Relaxed crystal structures

Ac3AlSe6 (Cmc21), relaxed in r2SCAN+rVV10:
{"group": "Cmc2_1", "cell": {"a": 11.961, "b": 14.835, "c": 7.166}, "sites": [["Al", "4a", 0, 0.1961, 0], ["Ac", "4a", 0, 0.3951, 0.3785], ["Ac", "8b", 0.1845, 0.1017, 0.4523], ["Se", "4a", 0, 0.0438, 0.1251], ["Se", "4a", 0, 0.2163, 0.6686], ["Se", "8b", 0.1593, 0.2594, 0.1532], ["Se", "8b", 0.1603, 0.4767, 0.6665]]}

La3InSe6 (Cmc21), relaxed in r2SCAN+rVV10:
{"group": "Cmc2_1", "cell": {"a": 11.669, "b": 14.495, "c": 7.106}, "sites": [["La", "4a", 0, 0.099, 0], ["La", "8b", 0.1853, 0.401, 0.0874], ["In", "4a", 0, 0.3006, 0.6232], ["Se", "4a", 0, 0.2792, 0.265], ["Se", "4a", 0, 0.4656, 0.7788], ["Se", "8b", 0.1617, 0.0294, 0.2927], ["Se", "8b", 0.1712, 0.2331, 0.8116]]}
